Relaxed structures: Fd-3m Si(100) on R-3m CaGa2As2(10-14)

5 cells of Si(100) on 2 of CaGa2As2(10-14), with [011] along [1-210]; the film is strained by +3.5% and −1.2% in the plane and −0.9% along its normal. The learned potential PET-MAD placed the film on the substrate, for up to three pairs of terminations. DFT then relaxed up to 6 Å on each side of the interface, with the rest of the substrate held and the rest of the film rigid, and the same atoms of each slab alone.

The interface (As32Ca16Ga32H10Si85), relaxed in r2SCAN+rVV10:
175
Lattice="3.9761 0 0 0 18.9646 0 0 0 60.48" pbc="T T F"
Ga 1.987 3.596 7.144
As 3.975 5.048 7.127
Ga 1.987 13.078 7.144
As 3.975 14.53 7.127
As 3.974 9.4 7.245
As 3.974 18.883 7.245
Ca 1.985 7.285 7.285
Ca 1.985 16.767 7.285
Ga 1.987 1.243 7.811
Ga 1.987 10.726 7.811
Ga 0.003 5.274 9.703
Ga 0.003 14.756 9.703
As 1.99 6.713 10.198
Ca 0 8.961 10.237
As 1.99 16.195 10.198
Ca 0 18.443 10.237
As 1.99 1.693 10.348
As 1.99 11.176 10.348
Ga 0.001 3.135 10.859
Ga 0.001 12.618 10.859
Ga 1.988 6.947 12.691
Ga 1.988 16.43 12.691
As 0 8.395 13.201
As 0 17.877 13.201
Ca 1.988 1.146 13.277
Ca 1.988 10.628 13.277
As 0 3.379 13.353
As 0 12.862 13.353
Ga 1.988 4.827 13.864
Ga 1.988 14.309 13.864
Ga 0 8.614 15.703
Ga 0 18.097 15.703
As 1.988 0.58 16.214
As 1.988 10.062 16.214
Ca 0 2.813 16.29
Ca 0 12.296 16.29
As 1.988 5.047 16.366
As 1.988 14.529 16.366
Ga 0 6.494 16.877
Ga 0 15.977 16.877
Ga 1.988 0.799 18.716
Ga 1.988 10.282 18.716
As 0 2.247 19.227
As 0 11.729 19.227
Ca 1.988 4.481 19.303
Ca 1.988 13.963 19.303
As 0 6.714 19.379
As 0 16.196 19.379
Ga 1.988 8.162 19.89
Ga 1.988 17.644 19.89
Ga 0 2.467 21.729
Ga 0 11.949 21.729
As 1.988 3.914 22.24
As 1.988 13.397 22.24
Ca 0 6.148 22.316
Ca 0 15.63 22.316
As 1.988 8.381 22.392
As 1.988 17.863 22.392
Ga 0 0.346 22.902
Ga 0 9.829 22.902
Ga 1.975 13.664 24.698
Ga 1.982 4.109 24.807
As 3.971 5.598 25.21
As 3.957 15.081 25.223
Ca 1.966 17.306 25.305
As 3.952 0.523 25.436
Ca 1.974 7.837 25.35
As 3.97 10.073 25.396
Ga 1.989 11.515 25.752
Ga 1.956 1.949 26.048
Ga 3.956 5.981 27.695
Ga 3.869 15.213 27.7
As 1.958 7.461 28.238
As 1.763 11.739 28.275
As 1.877 16.634 28.33
Ca 3.837 0.022 28.412
Ca 3.789 9.598 28.442
As 1.975 2.355 28.558
Ga 3.923 13.16 28.957
Ga 3.918 4.236 29.34
Si 1.371 8.318 30.534
Si 1.567 1.049 30.58
Si 2.518 12.237 30.614
Si 1.992 16.184 30.612
Si 1.938 4.65 30.687
Si 2.215 10.202 31.786
Si 1.897 14.162 31.801
Si 2.093 18.105 31.867
Si 1.922 6.576 31.99
Si 1.882 2.807 32.066
Si 0.175 10.336 33.165
Si 3.909 14.167 33.176
Si 0.084 18.01 33.224
Si 3.886 2.773 33.338
Si 3.925 6.583 33.28
Si 0.017 8.487 34.624
Si 0.009 12.25 34.571
Si 0.003 16.073 34.58
Si 3.974 0.879 34.668
Si 3.953 4.695 34.654
Si 1.988 0.891 35.94
Si 1.988 4.684 35.94
Si 1.988 8.477 35.94
Si 1.988 12.27 35.94
Si 1.988 16.063 35.94
Si 1.988 2.787 37.318
Si 1.988 6.58 37.318
Si 1.988 10.373 37.318
Si 1.988 14.166 37.318
Si 1.988 17.959 37.318
Si 0 2.787 38.63
Si 0 6.58 38.63
Si 0 10.373 38.63
Si 0 14.166 38.63
Si 0 17.959 38.63
Si 0 0.891 40.008
Si 0 4.684 40.008
Si 0 8.477 40.008
Si 0 12.27 40.008
Si 0 16.063 40.008
Si 1.988 0.891 41.32
Si 1.988 4.684 41.32
Si 1.988 8.477 41.32
Si 1.988 12.27 41.32
Si 1.988 16.063 41.32
Si 1.988 2.787 42.698
Si 1.988 6.58 42.698
Si 1.988 10.373 42.698
Si 1.988 14.166 42.698
Si 1.988 17.959 42.698
Si 0 2.787 44.009
Si 0 6.58 44.009
Si 0 10.373 44.009
Si 0 14.166 44.009
Si 0 17.959 44.009
Si 0 0.891 45.387
Si 0 4.684 45.387
Si 0 8.477 45.387
Si 0 12.27 45.387
Si 0 16.063 45.387
Si 1.988 0.891 46.699
Si 1.988 4.684 46.699
Si 1.988 8.477 46.699
Si 1.988 12.27 46.699
Si 1.988 16.063 46.699
Si 1.987 2.79 48.074
Si 1.987 6.582 48.074
Si 1.987 10.375 48.074
Si 1.987 14.168 48.074
Si 1.987 17.961 48.074
Si 3.975 2.768 49.384
Si 3.975 6.561 49.384
Si 3.975 10.354 49.384
Si 3.975 14.147 49.384
Si 3.975 17.94 49.384
Si 3.973 0.87 50.761
Si 3.973 4.663 50.761
Si 3.973 8.456 50.761
Si 3.973 12.248 50.761
Si 3.973 16.041 50.761
Si 1.986 1.189 52.005
Si 1.986 4.982 52.005
Si 1.986 8.775 52.005
Si 1.986 12.568 52.005
Si 1.986 16.36 52.005
H 1.981 2.664 52.19
H 1.981 6.457 52.19
H 1.981 10.25 52.19
H 1.981 14.043 52.19
H 1.981 17.836 52.19
H 1.992 0.676 53.398
H 1.992 4.469 53.398
H 1.992 8.262 53.398
H 1.992 12.055 53.398
H 1.992 15.847 53.398

The strained slab of Fd-3m Si(100) alone (H10Si85), relaxed in r2SCAN+rVV10:
95
Lattice="3.9761 0 0 0 18.9646 0 0 0 35.84" pbc="T T F"
Si 1.204 0.892 6.582
Si 1.203 4.685 6.584
Si 1.204 8.477 6.582
Si 1.204 12.271 6.583
Si 1.203 16.064 6.584
Si 1.985 2.788 7.729
Si 1.985 6.581 7.729
Si 1.985 10.373 7.729
Si 1.984 14.167 7.73
Si 1.984 17.96 7.73
Si 3.941 2.784 9.079
Si 3.941 6.577 9.078
Si 3.941 10.37 9.079
Si 3.94 14.163 9.079
Si 3.94 17.955 9.079
Si 3.944 0.887 10.465
Si 3.944 4.681 10.465
Si 3.944 8.473 10.465
Si 3.944 12.266 10.465
Si 3.944 16.059 10.465
Si 1.953 0.886 11.788
Si 1.953 4.678 11.788
Si 1.953 8.471 11.788
Si 1.953 12.264 11.788
Si 1.953 16.057 11.788
Si 1.953 2.782 13.166
Si 1.953 6.575 13.166
Si 1.953 10.368 13.166
Si 1.953 14.161 13.166
Si 1.953 17.954 13.166
Si 3.941 2.782 14.477
Si 3.941 6.575 14.477
Si 3.941 10.368 14.477
Si 3.941 14.161 14.477
Si 3.941 17.954 14.477
Si 3.941 0.886 15.855
Si 3.941 4.678 15.855
Si 3.941 8.471 15.855
Si 3.941 12.264 15.855
Si 3.941 16.057 15.855
Si 1.953 0.886 17.167
Si 1.953 4.678 17.167
Si 1.953 8.471 17.167
Si 1.953 12.264 17.167
Si 1.953 16.057 17.167
Si 1.953 2.782 18.545
Si 1.953 6.575 18.545
Si 1.953 10.368 18.545
Si 1.953 14.161 18.545
Si 1.953 17.954 18.545
Si 3.941 2.782 19.857
Si 3.941 6.575 19.857
Si 3.941 10.368 19.857
Si 3.941 14.161 19.857
Si 3.941 17.954 19.857
Si 3.941 0.886 21.235
Si 3.941 4.678 21.235
Si 3.941 8.471 21.235
Si 3.941 12.264 21.235
Si 3.941 16.057 21.235
Si 1.953 0.886 22.546
Si 1.953 4.678 22.546
Si 1.953 8.471 22.546
Si 1.953 12.264 22.546
Si 1.953 16.057 22.546
Si 1.952 2.784 23.921
Si 1.952 6.577 23.921
Si 1.952 10.37 23.921
Si 1.952 14.163 23.921
Si 1.952 17.956 23.921
Si 3.939 2.763 25.232
Si 3.939 6.556 25.232
Si 3.939 10.349 25.232
Si 3.939 14.142 25.232
Si 3.939 17.935 25.232
Si 3.938 0.864 26.609
Si 3.938 4.657 26.609
Si 3.938 8.45 26.609
Si 3.938 12.243 26.609
Si 3.938 16.036 26.609
Si 1.951 1.183 27.852
Si 1.951 4.976 27.852
Si 1.951 8.769 27.852
Si 1.951 12.562 27.852
Si 1.951 16.355 27.852
H 1.945 2.659 28.037
H 1.945 6.452 28.037
H 1.945 10.245 28.037
H 1.945 14.038 28.037
H 1.945 17.831 28.037
H 1.956 0.67 29.246
H 1.956 4.463 29.246
H 1.956 8.256 29.246
H 1.956 12.049 29.246
H 1.956 15.842 29.246
